Relaxed structures from a DFT study of Ge on Si's site next to P on Si's site in SiO2 (P3221)

They can include metastable forms, forms that only their symmetry keeps from distorting, and reference structures, such as a clean host or a free molecule. Many lattices were held, and may come from another functional. Learned potentials proposed many of the starting structures, and made any amorphous part.

A supercell with the defect (1 Ge, 96 O, 1 P and 46 Si atoms, charge +1), relaxed in r2SCAN:
144
Lattice="-12.2981 4.2602 0 -2.4596 -12.7805 0 7.3788 4.2602 10.8321" pbc="T T T"
Si -6.037 -10.516 0.002
Si -8.523 -6.257 0.008
Ge -13.494 -6.239 0.007
O -4.56 -10.3 0.634
O -2.165 -6.043 0.624
O -9.542 -1.755 0.636
O -4.603 -1.775 0.639
O -11.979 2.483 0.613
O -7.052 2.496 0.634
O -11.854 -5.976 0.696
O -7.117 -6.013 0.72
O -4.631 -6.753 1.149
O -7.071 -2.503 1.148
O -9.566 -6.766 1.227
O -11.994 -2.532 1.161
O -2.141 -2.505 1.178
O -9.51 1.74 1.155
O -4.579 1.767 1.171
O -2.121 -11.075 1.344
P -10.952 -6.495 1.822
Si -6.065 -6.535 1.844
Si -1.162 -6.536 1.791
Si -8.525 -2.253 1.787
Si -3.611 -2.286 1.809
Si -10.974 1.998 1.778
Si -6.05 1.978 1.799
Si -3.639 -10.787 1.87
O -1.675 -7.927 2.44
O -11.476 -7.802 2.421
O -9.058 -3.657 2.409
O -4.135 -3.676 2.442
O -6.585 0.594 2.43
O -6.584 -7.932 2.457
O 0.796 -3.61 2.476
O -1.728 0.616 2.483
O -10.881 -5.443 2.939
O -1.079 -5.405 2.944
O 1.417 -1.073 2.882
O -3.592 -9.643 3.009
O -5.993 -5.433 3.018
O -8.457 -1.164 2.978
O -3.57 -1.181 2.99
O -6.003 3.095 2.971
Si -7.52 -8.552 3.623
Si -2.626 -8.5 3.62
Si -5.065 -4.261 3.63
Si -0.152 -4.266 3.611
Si -9.934 -4.242 3.617
Si -7.519 -0.007 3.608
Si -2.655 -0.027 3.641
Si -9.99 4.292 3.61
O -8.469 -7.4 4.245
O -3.532 -7.319 4.229
O -6.012 -3.106 4.24
O -8.458 1.148 4.236
O 1.411 1.2 4.231
O -10.917 -3.156 4.259
O -1.093 -3.137 4.274
O -3.595 1.111 4.287
O -9.022 -4.908 4.749
O -9.014 3.664 4.715
O -1.694 -9.114 4.792
O 0.793 -4.905 4.758
O -4.138 -4.843 4.822
O -6.587 -0.608 4.784
O -1.694 -0.631 4.792
O -4.131 3.626 4.797
Si -8.507 -6.29 5.42
Si 1.318 -6.274 5.421
Si -3.598 -6.237 5.43
Si -6.061 -1.996 5.416
Si -1.149 -2.008 5.429
Si -3.617 2.239 5.444
Si -8.514 2.275 5.393
Si 1.31 2.292 5.433
O 0.323 -1.75 6.039
O -7.054 2.529 6.025
O -7.048 -6.053 6.053
O -2.137 -6.004 6.071
O -9.518 -1.776 6.059
O -4.593 -1.781 6.054
O -2.146 2.458 6.067
O 2.78 2.526 6.052
O -4.589 -6.798 6.579
O 0.319 -6.775 6.584
O -7.056 -2.499 6.588
O -2.123 -2.502 6.621
O 2.775 -2.458 6.565
O 0.32 1.739 6.58
O -4.611 1.761 6.624
O -7.067 6.023 6.578
Si -6.051 -6.572 7.218
Si -1.139 -6.529 7.229
Si -8.517 -2.276 7.231
Si -3.601 -2.284 7.224
Si 1.313 -2.244 7.219
Si -6.088 2.009 7.216
Si -1.14 1.971 7.234
Si 3.773 2.004 7.223
O -1.665 -7.92 7.849
O -6.653 0.622 7.815
O 3.237 0.613 7.837
O -9.042 -3.666 7.857
O -4.102 -3.684 7.854
O 0.773 -3.62 7.87
O -1.654 0.583 7.886
O -4.142 4.833 7.853
O -5.973 -5.463 8.392
O -1.06 -5.421 8.409
O 3.846 -5.436 8.423
O -3.563 -1.171 8.405
O 1.366 -1.137 8.396
O -6.044 3.107 8.401
O -1.07 3.095 8.395
O 3.837 3.108 8.4
Si 2.315 -8.523 9.031
Si -5.047 -4.301 9.006
Si -0.131 -4.269 9.043
Si -7.575 0.045 9.006
Si -2.63 -0.01 9.027
Si 2.304 0.021 9.019
Si -5.095 4.252 9.027
Si -0.143 4.258 9.02
O -6.032 -3.142 9.575
O 3.771 -3.07 9.621
O 1.366 1.178 9.638
O -6.024 5.415 9.648
O -1.079 5.423 9.635
O 1.388 -7.361 9.656
O -1.094 -3.153 9.731
O -3.554 1.147 9.658
O -4.135 -4.859 10.223
O 0.827 -4.862 10.202
O -1.735 -0.641 10.233
O 3.231 -0.576 10.203
O -6.603 -0.448 10.226
O -4.17 3.644 10.207
O 0.786 3.671 10.207
O 5.703 3.654 10.209
Si 3.745 -1.976 10.818
Si -3.625 2.262 10.829
Si 1.315 2.277 10.824
Si 6.222 2.258 10.829
Si -1.133 6.515 10.823
